Relaxed surfaces of SiS3Sn (C2/m)

Miller indices refer to the conventional cell with roughly a = 13.2 Å, b = 3.6 Å, c = 10.5 Å, beta = 110.3°. A slab's termination, or an adsorbate's site, needn't be the most stable one. Unless it was free, the lattice is the bulk crystal's, which may come from another functional.

A (001) slab (6 S, 2 Si and 2 Sn atoms), relaxed in r2SCAN+rVV10:
10
Lattice="3.4962 0 0 -1.7481 6.5276 0 0 0 22.1559" pbc="T T F"
S 0 5.566 7.126
S 1.748 2.454 7.473
Si 1.748 0.565 8.506
Sn 0 3.76 8.935
S 0 0.514 9.867
S 1.748 2.808 12.289
Sn 0 6.09 13.22
Si 0 2.757 13.65
S 0 0.868 14.682
S 0 4.283 15.03

A (001) slab (6 S, 2 Si and 2 Sn atoms), relaxed in r2SCAN+rVV10:
10
Lattice="3.4962 0 0 -1.7481 6.5276 0 0 0 22.382" pbc="T T F"
S 1.748 2.794 7.115
Sn 0 6.09 8.05
Si 0 2.746 8.474
S 0 0.86 9.514
S 0 4.28 9.851
S 1.748 2.248 12.531
S 1.748 5.668 12.868
Si 1.748 3.781 13.908
Sn 1.748 0.437 14.332
S 0 3.733 15.268
